Relaxed structures from a DFT study of an O vacancy near the interface of amorphous HfO2 on amorphous InGaZn4O7

They can include metastable forms and reference structures, such as a clean host or a free molecule. Learned potentials proposed many of the starting structures, and made any amorphous part.

A reaction's end (Ga11H2Hf40In11O156Zn44, charge +2), relaxed in r2SCAN:
264
Lattice="11 0 0 0 11 0 0 0 26.5684" pbc="T T T"
O 4.406 8.623 0.151
O 10.953 7.129 0.539
O 2.981 6.462 0.647
In 1.466 2.534 0.875
O 6.777 8.987 0.936
O 9.714 9.506 0.874
Zn 7.349 7.129 1.132
Zn 0.14 10.808 1.069
O 6.18 5.575 1.294
O 1.902 9.998 1.298
O 5.186 0.004 1.537
Zn 5.901 1.826 1.456
O 1.282 4.497 1.486
Zn 2.882 8.377 1.467
In 7.992 10.528 1.612
O 10.847 1.58 2.032
Zn 4.433 5.999 1.99
Zn 3.325 0.069 2.137
Zn 10.166 7.921 2.189
O 7.787 1.463 2.316
O 2.62 1.857 2.486
O 5.359 3.299 2.549
Zn 5.545 9.137 2.546
O 8.892 4.14 2.672
Zn 6.917 4.384 2.693
Ga 9.29 2.377 2.789
O 8.422 7.268 2.788
O 4.23 7.801 2.871
Zn 1.458 5.186 3.241
O 3.44 5.426 3.616
O 0.102 6.524 3.643
O 7.049 9.966 3.591
Zn 0.975 1.848 3.732
In 3.725 3.224 3.751
O 10.265 9.19 3.902
O 3.983 10.57 3.984
In 9.037 5.718 4.128
Zn 5.778 0.248 4.376
O 1.709 3.533 4.444
O 9.952 1.885 4.521
Zn 8.215 8.712 4.486
O 7.081 4.887 4.617
Ga 3.606 7.045 4.615
O 2.184 8.361 4.552
Zn 10.143 10.949 4.727
Ga 0.398 7.965 4.768
O 5.03 2.066 5.02
O 1.272 0.303 5.089
Ga 2.739 10.033 5.163
Zn 6.37 3.367 5.474
O 8.274 7.2 5.676
O 5.051 7.388 5.7
Zn 1.045 4.69 5.928
O 10.05 4.964 5.863
Zn 9.56 3.073 6.114
Zn 6.523 6.147 6.093
O 8.888 10.383 6.098
O 2.383 6.097 6.258
O 6.002 10.852 6.375
Ga 1.183 1.351 6.644
O 0.092 7.936 6.574
O 7.765 2.419 6.732
Zn 5.37 8.99 6.726
Zn 4.672 1.315 6.763
Ga 7.686 0.501 6.928
O 0.458 2.994 6.929
O 5.351 4.5 6.877
O 3.293 9.492 6.876
In 9.47 6.568 7.327
O 2.853 1.131 7.402
Zn 10.194 9.562 7.363
Zn 3.708 5.291 7.472
Zn 1.986 7.656 7.547
O 0.107 0.287 7.705
O 7.636 5.511 7.968
O 6.354 8.335 8.327
In 6.589 3.64 8.409
O 5.228 2.014 8.509
Ga 2.662 10.454 8.459
O 7.702 0.264 8.743
Zn 0.642 3.881 8.721
O 10.694 5.572 8.74
O 9.406 8.383 8.749
O 3.492 6.884 8.836
O 1.472 9.073 8.848
O 2.607 4.136 8.885
Zn 3.314 2.345 9.208
Ga 0.237 0.917 9.44
Zn 4.633 8.349 9.404
Zn 5.751 0.522 9.598
In 6.737 6.444 9.59
O 4.198 10.24 9.588
O 2.04 0.763 9.834
O 10.668 2.59 9.807
In 7.711 9.334 9.782
O 5.346 4.883 10.037
In 10.946 8.929 10.303
Zn 8.26 1.339 10.425
O 7.365 3.104 10.408
In 3.29 5.498 10.437
O 10.108 10.869 10.391
Ga 10.274 5.907 10.471
O 6.046 7.984 10.827
O 8.421 6.11 10.887
O 4.056 2.078 11.058
O 0.518 7.105 11.106
O 6.893 10.967 11.088
Zn 5.564 3.331 11.346
O 8.926 8.861 11.497
In 3.331 10.96 11.516
Zn 8.41 4.25 11.628
O 10.405 4.54 11.732
Zn 10.743 2.61 11.757
O 1.591 9.779 11.944
O 2.271 4.589 12.073
O 3.703 6.861 12.105
Zn 2.061 7.933 12.174
Zn 9.411 10.615 12.241
O 9.066 1.584 12.303
Zn 2.706 2.663 12.366
Zn 8.296 7.381 12.538
Ga 5.169 7.923 12.511
O 4.698 9.701 12.605
Zn 6.376 10.745 12.929
O 0.995 1.81 12.961
Zn 0.569 5.423 13.058
O 5.132 3.973 13.167
O 6.528 7.034 13.413
O 3.68 0.88 13.48
O 8.182 4.096 13.568
Zn 3.483 5.095 13.601
Zn 1.049 10.831 13.675
O 6.527 1.581 13.786
O 1.378 7.095 13.789
Ga 8.253 2.256 13.872
Zn 6.476 5.095 13.881
O 9.503 6.66 13.915
O 10.197 9.946 13.88
Zn 10.735 8.099 14.323
O 7.138 9.569 14.298
O 2.928 3.18 14.38
Hf 4.77 2.17 14.643
Zn 4.06 10.202 14.609
O 10.913 4.284 14.668
O 4.479 8.172 14.79
Hf 1.1 2.67 14.949
O 2.15 9.682 14.919
O 9.301 1.501 15.194
Hf 9.237 5.239 15.337
O 3.123 5.718 15.441
Hf 2.543 7.66 15.428
Hf 8.728 10.304 15.355
Hf 6.474 7.834 15.532
O 0.969 0.838 15.589
O 7.199 5.851 15.582
O 4.754 0.671 16.044
O 5.074 3.72 16.041
O 8.431 8.339 16.134
O 8.168 3.702 16.202
O 0.612 7.852 16.19
O 7.509 0.443 16.535
O 10.241 9.97 16.617
O 1.795 3.273 16.79
Hf 1.29 10.281 16.853
O 5.8 9.106 16.997
Hf 3.339 4.574 17.117
O 5.442 6.577 17.132
Hf 8.706 2.023 17.239
Hf 6.513 4.607 17.233
O 9.604 6.026 17.218
O 2.883 8.762 17.225
Hf 10.066 8.032 17.469
Hf 5.852 0.044 17.665
O 1.968 0.67 18.077
O 10.257 3.517 18.082
Hf 4.396 7.941 18.194
O 10.198 1.028 18.259
O 7.243 2.889 18.344
O 2.957 6.205 18.263
Hf 0.928 2.28 18.499
O 4.868 4.245 18.483
O 0.284 9.397 18.687
O 7.528 5.646 18.946
O 8.699 8.702 18.898
O 7.565 0.353 18.985
O 4.873 9.755 19.099
O 5.069 1.448 19.187
O 2.332 3.796 19.172
Hf 9.655 5.095 19.191
O 0.303 6.823 19.293
Hf 9.425 10.628 19.564
H 7.139 5.141 19.683
H 5.731 7.409 19.882
Hf 1.889 5.667 20.046
Hf 4.194 3.216 20.088
Hf 7.25 2.005 20.347
O 8.681 3.689 20.415
Hf 7.777 7.851 20.437
Hf 1.107 8.791 20.38
O 0.685 1.996 20.515
O 2.91 7.601 20.463
O 2.427 10.314 20.562
Hf 4.378 10.983 20.573
O 0.005 4.665 20.709
O 9.044 1.163 20.834
O 9.032 6.473 20.917
O 5.929 3.482 21.052
O 10.944 10.379 21.069
O 3.367 1.671 21.227
O 3.551 4.955 21.173
O 8.482 9.552 21.293
O 6.195 0.529 21.416
Hf 10.086 2.766 21.562
Hf 4.659 7.496 21.733
Hf 1.615 0.713 21.879
O 4.662 9.526 21.996
O 10.982 8.038 22.067
O 6.673 8.124 22.143
O 1.438 6.015 22.269
Hf 10.24 5.929 22.488
O 5.774 5.958 22.517
O 7.797 2.554 22.651
Hf 6.547 10.159 22.839
O 10.851 1.171 22.948
Hf 9.932 9.945 22.883
O 1.72 3.276 22.961
Hf 6.55 4.128 22.964
O 1.676 9.753 23.05
Hf 2.942 4.7 23.131
O 10.298 3.987 23.187
O 8.278 5.556 23.397
O 3.573 7.314 23.354
Hf 1.52 7.743 23.511
O 4.636 3.531 23.618
O 8.3 10.956 23.556
O 2.345 1.026 23.838
O 8.826 8.346 23.798
Hf 7.129 7.133 24.109
O 5.742 0.605 24.214
Hf 0.561 2.473 24.514
O 10.924 6.743 24.451
O 6.037 8.907 24.538
Hf 7.76 1.565 24.686
O 2.432 5.73 24.827
O 10.818 9.683 24.762
Hf 4.065 1.938 24.869
Zn 9.169 4.183 24.902
O 7.228 3.648 24.955
O 9.559 2.125 25.093
Hf 1.88 10.45 25.095
O 5.603 6.11 25.177
O 2.174 8.416 25.311
Hf 3.927 7.172 25.494
O 2.428 2.956 25.618
O 0.006 4.129 25.726
Hf 9.839 8.136 25.669
O 3.707 0.079 25.782
O 8.175 7.026 25.907
O 0.815 0.925 26.066
Hf 5.574 10.202 26.12
O 7.315 0.392 26.309
O 5.196 2.609 26.343
Zn 5.948 4.433 26.265
Hf 1.11 5.657 26.425

A reaction's end (Ga11H2Hf40In11O156Zn44, charge +2), relaxed in r2SCAN:
264
Lattice="11 0 0 0 11 0 0 0 26.5684" pbc="T T T"
O 4.404 8.641 0.177
O 10.966 7.12 0.536
O 2.992 6.473 0.643
In 1.466 2.513 0.881
O 6.8 8.97 0.908
O 9.727 9.491 0.857
Zn 7.361 7.109 1.124
Zn 0.161 10.787 1.065
O 6.192 5.558 1.3
Zn 5.918 1.813 1.448
O 1.895 9.982 1.396
O 1.3 4.485 1.486
Zn 2.88 8.37 1.486
O 5.193 10.994 1.527
In 8.007 10.514 1.6
O 10.856 1.563 2.033
Zn 4.442 5.995 1.98
Zn 3.34 0.06 2.157
Zn 10.186 7.913 2.183
O 7.799 1.445 2.319
O 2.63 1.849 2.493
O 5.374 3.279 2.548
Zn 5.559 9.124 2.514
O 8.905 4.126 2.672
Zn 6.928 4.369 2.692
Ga 9.301 2.363 2.788
O 8.44 7.257 2.78
O 4.251 7.791 2.876
Zn 1.472 5.176 3.24
O 3.454 5.417 3.612
O 0.118 6.516 3.642
O 7.059 9.95 3.576
Zn 0.988 1.836 3.734
In 3.739 3.215 3.747
O 10.273 9.18 3.901
O 4.003 10.565 4
In 9.053 5.706 4.122
Zn 5.8 0.238 4.372
O 1.722 3.524 4.446
O 9.965 1.877 4.521
Zn 8.225 8.689 4.459
O 7.096 4.879 4.616
Ga 3.626 7.038 4.609
O 2.2 8.351 4.56
Zn 10.151 10.939 4.723
Ga 0.412 7.959 4.765
O 5.044 2.059 5.02
O 1.284 0.294 5.094
Ga 2.751 10.026 5.168
Zn 6.38 3.361 5.473
O 8.289 7.193 5.669
O 5.062 7.377 5.706
Zn 1.059 4.682 5.925
O 10.063 4.958 5.862
Zn 9.572 3.067 6.111
Zn 6.538 6.14 6.086
O 8.904 10.388 6.105
O 2.392 6.088 6.261
O 6.019 10.85 6.375
Ga 1.196 1.345 6.646
O 0.104 7.935 6.572
O 7.777 2.418 6.737
Zn 5.387 8.989 6.71
Zn 4.681 1.307 6.76
Ga 7.699 0.502 6.933
O 0.468 2.987 6.931
O 5.364 4.496 6.878
O 3.305 9.488 6.884
In 9.485 6.565 7.32
O 2.865 1.129 7.409
Zn 10.205 9.559 7.361
Zn 3.719 5.285 7.47
Zn 1.997 7.652 7.543
O 0.132 0.275 7.714
O 7.652 5.505 7.959
O 6.369 8.337 8.316
In 6.601 3.635 8.407
O 5.238 2.012 8.505
Ga 2.668 10.451 8.465
Zn 0.651 3.883 8.717
O 10.708 5.577 8.743
O 7.712 0.269 8.75
O 3.502 6.879 8.835
O 9.417 8.381 8.751
O 2.615 4.134 8.889
O 1.49 9.06 8.859
Zn 3.324 2.343 9.209
Ga 0.249 0.919 9.444
Zn 4.638 8.351 9.376
Zn 5.752 0.526 9.602
In 6.743 6.447 9.567
O 4.206 10.237 9.598
O 2.051 0.76 9.842
O 10.676 2.591 9.802
In 7.722 9.339 9.777
O 5.353 4.893 10.038
In 10.956 8.926 10.302
Zn 8.255 1.348 10.427
O 7.368 3.115 10.41
In 3.295 5.496 10.438
O 10.123 10.866 10.393
Ga 10.275 5.91 10.47
O 6.056 7.992 10.804
O 8.42 6.122 10.876
O 4.069 2.084 11.057
O 0.511 7.106 11.129
O 6.89 10.968 11.093
Zn 5.569 3.348 11.352
O 8.922 8.868 11.5
In 3.341 10.958 11.524
Zn 8.392 4.274 11.64
Zn 10.745 2.621 11.749
O 10.394 4.546 11.734
O 1.602 9.778 11.954
O 2.276 4.592 12.083
O 3.707 6.865 12.11
Zn 2.062 7.932 12.192
Zn 9.421 10.623 12.234
O 9.066 1.593 12.296
Zn 2.723 2.666 12.379
Zn 8.29 7.378 12.527
Ga 5.188 7.918 12.465
O 4.696 9.683 12.645
Zn 6.361 10.759 12.929
O 0.999 1.825 12.952
Zn 0.563 5.422 13.061
O 5.133 3.979 13.173
O 6.517 7.047 13.417
O 3.686 0.897 13.472
O 8.146 4.117 13.573
Zn 3.492 5.11 13.602
Zn 1.067 10.835 13.673
O 6.532 1.578 13.795
O 1.389 7.085 13.812
Ga 8.248 2.28 13.853
O 9.492 6.682 13.915
O 10.207 9.954 13.871
Zn 6.439 5.103 13.977
Zn 10.738 8.107 14.32
O 7.132 9.579 14.31
O 2.917 3.193 14.418
Zn 4.066 10.219 14.641
Hf 4.777 2.184 14.652
O 10.883 4.295 14.66
Hf 1.072 2.681 14.936
O 4.484 8.184 14.908
O 2.171 9.689 14.925
O 9.308 1.516 15.168
Hf 8.748 10.329 15.347
Hf 9.221 5.28 15.355
O 3.198 5.743 15.448
Hf 2.535 7.667 15.453
Hf 6.499 7.925 15.504
O 0.957 0.841 15.559
O 7.153 5.898 15.654
O 4.768 0.674 16.043
O 5.081 3.732 16.025
O 8.46 8.356 16.126
O 8.172 3.717 16.204
O 0.617 7.926 16.187
O 7.533 0.435 16.552
O 10.227 10.009 16.62
O 1.736 3.276 16.792
Hf 1.265 10.313 16.855
Hf 3.319 4.509 17.074
O 5.824 9.096 17.056
Hf 8.748 2.025 17.197
O 9.758 6.037 17.175
O 2.824 8.808 17.264
Hf 6.565 4.505 17.351
O 5.518 6.624 17.396
Hf 10.067 8.052 17.469
Hf 5.863 0.026 17.682
O 10.204 3.494 18.046
H 6.324 6.715 17.966
O 1.93 0.712 18.071
O 2.923 6.172 18.174
O 10.162 1.024 18.286
O 7.237 2.792 18.319
Hf 4.214 7.998 18.342
Hf 0.879 2.302 18.526
O 4.826 4.171 18.46
O 7.568 5.726 18.728
O 0.251 9.455 18.695
O 8.697 8.68 18.894
O 7.505 0.254 19.031
O 4.782 9.801 19.1
O 5.088 1.444 19.24
O 2.298 3.784 19.19
Hf 9.462 5.037 19.173
O 0.445 6.983 19.384
Hf 9.397 10.597 19.573
H 5.75 7.446 19.884
Hf 1.878 5.662 20.017
Hf 4.173 3.212 20.106
Hf 7.204 1.944 20.344
O 3.059 7.644 20.291
O 8.626 3.615 20.374
Hf 7.756 7.787 20.396
Hf 1.088 8.777 20.369
O 0.634 2.007 20.539
O 2.42 10.314 20.555
Hf 4.367 10.992 20.62
O 10.948 4.698 20.667
O 9.001 1.11 20.853
O 9.042 6.439 20.857
O 5.898 3.412 21.087
O 3.575 5.005 21.133
O 10.922 10.363 21.072
O 3.329 1.674 21.228
O 8.451 9.502 21.299
O 6.185 0.509 21.472
Hf 10.008 2.731 21.585
Hf 4.677 7.471 21.73
Hf 1.583 0.697 21.857
O 4.681 9.494 21.994
O 10.938 8.044 22.09
O 6.681 8.051 22.136
O 1.463 6.076 22.202
Hf 10.27 5.909 22.413
O 7.858 2.556 22.647
O 5.716 5.918 22.583
Hf 6.57 10.099 22.845
Hf 6.568 4.109 22.937
Hf 9.904 9.926 22.876
O 10.846 1.178 22.953
O 1.773 3.376 23.02
O 1.691 9.751 23.023
Hf 3.024 4.775 23.125
O 10.312 3.984 23.171
O 8.277 5.563 23.331
O 3.542 7.31 23.324
Hf 1.484 7.753 23.527
O 4.651 3.525 23.624
O 8.297 10.962 23.554
O 2.337 1.052 23.806
O 8.761 8.38 23.842
Hf 7.122 7.09 24.123
O 5.748 0.575 24.23
O 10.91 6.728 24.442
Hf 0.585 2.499 24.499
O 5.991 8.865 24.533
Hf 7.769 1.562 24.692
O 10.837 9.63 24.726
O 2.434 5.756 24.826
Hf 4.067 1.941 24.864
O 7.237 3.658 24.932
Zn 9.182 4.192 24.885
Hf 1.877 10.467 25.048
O 9.566 2.135 25.087
O 5.587 6.116 25.215
O 2.19 8.445 25.304
Hf 3.929 7.212 25.49
O 2.441 2.935 25.647
O 0.017 4.13 25.721
Hf 9.83 8.111 25.665
O 3.693 0.074 25.766
O 8.195 6.948 25.902
O 0.813 0.906 26.052
Hf 5.572 10.206 26.107
O 7.325 0.386 26.311
O 5.223 2.594 26.331
Zn 5.953 4.427 26.258
Hf 1.124 5.648 26.428

A reaction's end (Ga11H2Hf40In11O156Zn44, charge +2), relaxed in r2SCAN:
264
Lattice="11 0 0 0 11 0 0 0 26.5684" pbc="T T T"
O 4.381 8.645 0.175
O 10.954 7.094 0.538
O 2.971 6.479 0.656
O 9.729 9.474 0.847
In 1.449 2.501 0.875
O 6.794 8.95 0.898
Zn 7.354 7.087 1.127
Zn 0.162 10.769 1.072
O 6.196 5.533 1.324
Zn 5.921 1.792 1.445
O 1.884 9.972 1.446
O 1.301 4.474 1.489
Zn 2.864 8.36 1.497
O 5.187 10.979 1.513
In 8.007 10.494 1.588
O 10.854 1.55 2.033
Zn 4.442 5.999 1.972
Zn 3.34 0.058 2.163
Zn 10.189 7.903 2.181
O 7.807 1.428 2.304
O 2.626 1.847 2.488
Zn 5.552 9.125 2.504
O 5.385 3.25 2.553
O 8.909 4.114 2.679
Zn 6.931 4.349 2.706
Ga 9.301 2.35 2.788
O 8.441 7.25 2.782
O 4.253 7.788 2.88
Zn 1.481 5.174 3.237
O 3.462 5.413 3.613
O 0.124 6.516 3.645
O 7.059 9.944 3.57
Zn 0.991 1.833 3.732
In 3.741 3.208 3.741
O 10.27 9.178 3.902
O 4.011 10.568 4.004
In 9.06 5.7 4.123
Zn 5.808 0.233 4.379
O 1.726 3.521 4.448
Zn 8.222 8.675 4.439
O 9.967 1.875 4.523
O 7.106 4.877 4.622
Ga 3.631 7.038 4.609
O 2.204 8.354 4.565
Zn 10.15 10.937 4.726
Ga 0.415 7.963 4.766
O 5.048 2.059 5.024
O 1.288 0.296 5.097
Ga 2.755 10.029 5.167
Zn 6.38 3.362 5.475
O 8.292 7.196 5.67
O 5.063 7.383 5.715
Zn 1.068 4.686 5.923
O 10.071 4.964 5.868
Zn 9.579 3.071 6.109
Zn 6.544 6.146 6.083
O 8.911 10.402 6.119
O 2.397 6.098 6.26
O 6.027 10.852 6.383
Ga 1.202 1.354 6.644
O 0.108 7.945 6.576
O 7.784 2.429 6.741
Zn 5.391 8.992 6.722
Zn 4.69 1.31 6.764
Ga 7.705 0.513 6.943
O 0.472 2.994 6.934
O 5.373 4.511 6.876
O 3.307 9.497 6.887
In 9.491 6.575 7.323
O 2.872 1.143 7.41
Zn 10.209 9.569 7.367
Zn 3.729 5.302 7.463
Zn 2.008 7.671 7.539
O 0.146 0.283 7.719
O 7.661 5.523 7.972
O 6.374 8.355 8.34
In 6.612 3.654 8.403
O 5.251 2.029 8.503
Ga 2.67 10.466 8.463
Zn 0.653 3.906 8.714
O 7.716 0.287 8.762
O 10.704 5.596 8.758
O 3.513 6.903 8.835
O 9.423 8.396 8.765
O 2.619 4.157 8.875
O 1.502 9.071 8.868
Zn 3.33 2.366 9.194
Ga 0.253 0.939 9.445
Zn 4.646 8.37 9.4
Zn 5.756 0.546 9.609
In 6.752 6.469 9.578
O 4.211 10.257 9.598
O 2.055 0.777 9.842
O 10.69 2.613 9.807
In 7.73 9.359 9.792
O 5.356 4.919 10.029
In 10.965 8.943 10.305
Zn 8.248 1.372 10.434
O 7.376 3.144 10.412
In 3.3 5.519 10.424
O 10.132 10.878 10.392
Ga 10.273 5.94 10.485
O 6.061 8.002 10.836
O 8.419 6.156 10.904
O 4.069 2.124 11.04
O 0.52 7.129 11.138
O 6.89 10.985 11.105
Zn 5.572 3.373 11.333
O 8.915 8.895 11.525
In 3.34 10.985 11.509
Zn 8.397 4.301 11.644
O 10.398 4.577 11.749
Zn 10.758 2.656 11.751
O 1.602 9.806 11.969
O 2.276 4.61 12.058
O 3.719 6.882 12.131
Zn 2.075 7.963 12.2
Zn 9.438 10.654 12.23
O 9.084 1.622 12.282
Zn 2.715 2.686 12.373
Ga 5.195 7.949 12.5
Zn 8.264 7.418 12.566
O 4.689 9.713 12.643
Zn 6.385 10.755 12.947
O 0.996 1.855 12.97
Zn 0.596 5.451 13.061
O 5.139 4.028 13.151
O 3.661 0.95 13.428
Zn 3.495 5.17 13.55
O 6.501 7.103 13.502
O 8.156 4.15 13.583
O 6.552 1.621 13.74
Zn 1.077 10.865 13.689
Ga 8.269 2.306 13.839
O 1.397 7.127 13.817
O 9.491 6.74 13.934
O 10.201 9.985 13.879
Zn 6.448 5.139 13.984
Zn 10.768 8.141 14.306
O 2.917 3.232 14.434
O 7.052 9.635 14.413
Hf 4.795 2.24 14.576
Zn 4.077 10.268 14.609
O 10.918 4.319 14.654
O 4.489 8.271 14.947
O 2.193 9.717 14.943
Hf 1.075 2.683 14.955
O 9.343 1.592 15.163
Hf 9.25 5.297 15.328
Hf 8.74 10.342 15.336
O 3.143 5.771 15.384
Hf 2.554 7.719 15.486
O 0.963 0.84 15.582
O 7.194 5.942 15.648
Hf 6.404 7.885 15.668
O 4.808 0.701 15.932
O 5.117 3.737 15.978
O 8.168 3.798 16.243
O 0.62 8.001 16.186
O 8.361 8.423 16.201
O 7.584 0.524 16.517
O 10.2 10.03 16.635
O 1.792 3.257 16.815
Hf 3.371 4.503 16.94
Hf 1.267 10.272 16.863
O 9.8 6.063 17.123
O 5.314 6.516 17.116
Hf 8.772 2.122 17.197
Hf 6.563 4.65 17.346
O 2.849 8.745 17.351
O 5.652 9.183 17.39
Hf 5.934 0.137 17.545
Hf 10.027 8.069 17.45
O 10.255 3.521 18.011
O 1.917 0.672 18.083
O 2.875 6.033 18.202
O 10.123 1.04 18.318
O 7.168 2.73 18.294
Hf 4.224 7.634 18.329
O 4.813 4.131 18.45
Hf 0.881 2.264 18.529
O 7.667 5.699 18.673
O 0.251 9.406 18.675
O 8.728 8.647 18.937
O 7.478 0.211 19.046
O 4.904 1.132 19.059
Hf 9.558 5.102 19.148
O 2.241 3.691 19.305
O 0.358 6.858 19.348
Hf 9.379 10.572 19.565
O 5.61 7.693 19.829
Hf 4.122 3.235 20.088
Hf 1.812 5.583 20.081
Hf 7.267 1.928 20.33
O 8.67 3.581 20.31
O 2.911 7.531 20.339
Hf 1.076 8.693 20.329
H 6.891 5.47 20.385
Hf 7.66 7.731 20.358
O 0.641 1.938 20.546
O 2.458 10.234 20.475
Hf 4.335 0.022 20.64
O 10.947 4.637 20.714
O 9.062 6.43 20.835
O 9.016 1.068 20.877
O 5.864 3.302 21.059
O 3.596 4.96 21.114
H 6.64 5.709 21.054
O 10.916 10.296 21.063
O 3.379 1.599 21.281
O 8.344 9.483 21.311
O 6.163 0.494 21.43
Hf 10.023 2.72 21.578
Hf 4.67 7.42 21.704
Hf 1.549 0.61 21.857
O 4.701 9.459 21.912
O 10.934 7.997 22.07
O 1.453 6.017 22.228
O 6.677 7.93 22.202
Hf 10.218 5.895 22.426
O 7.861 2.537 22.612
O 5.529 5.843 22.757
Hf 6.572 10.033 22.795
O 10.854 1.156 22.941
Hf 6.548 4.059 22.929
Hf 9.853 9.86 22.853
O 1.799 3.382 23.038
O 1.706 9.725 22.996
Hf 3.069 4.773 23.149
O 10.291 3.961 23.184
O 8.202 5.53 23.285
O 3.498 7.356 23.333
Hf 1.469 7.73 23.515
O 8.276 10.92 23.545
O 4.649 3.445 23.612
O 2.315 1.026 23.79
O 8.756 8.32 23.835
O 5.741 0.544 24.212
Hf 7.08 7.043 24.156
O 10.897 6.689 24.446
Hf 0.597 2.478 24.483
O 5.984 8.848 24.522
Hf 7.754 1.518 24.677
O 10.818 9.599 24.682
O 2.454 5.721 24.845
Hf 4.06 1.899 24.863
O 7.219 3.631 24.911
Zn 9.178 4.123 24.901
Hf 1.854 10.442 25.035
O 9.554 2.097 25.068
O 5.571 6.129 25.322
O 2.127 8.421 25.319
Hf 3.904 7.219 25.489
O 2.439 2.893 25.649
O 3.676 0.033 25.745
O 0.021 4.088 25.735
Hf 9.828 8.082 25.658
O 8.202 6.914 25.911
O 0.802 0.875 26.046
Hf 5.566 10.186 26.09
O 7.322 0.363 26.301
O 5.221 2.566 26.325
Zn 5.938 4.402 26.273
Hf 1.118 5.631 26.428
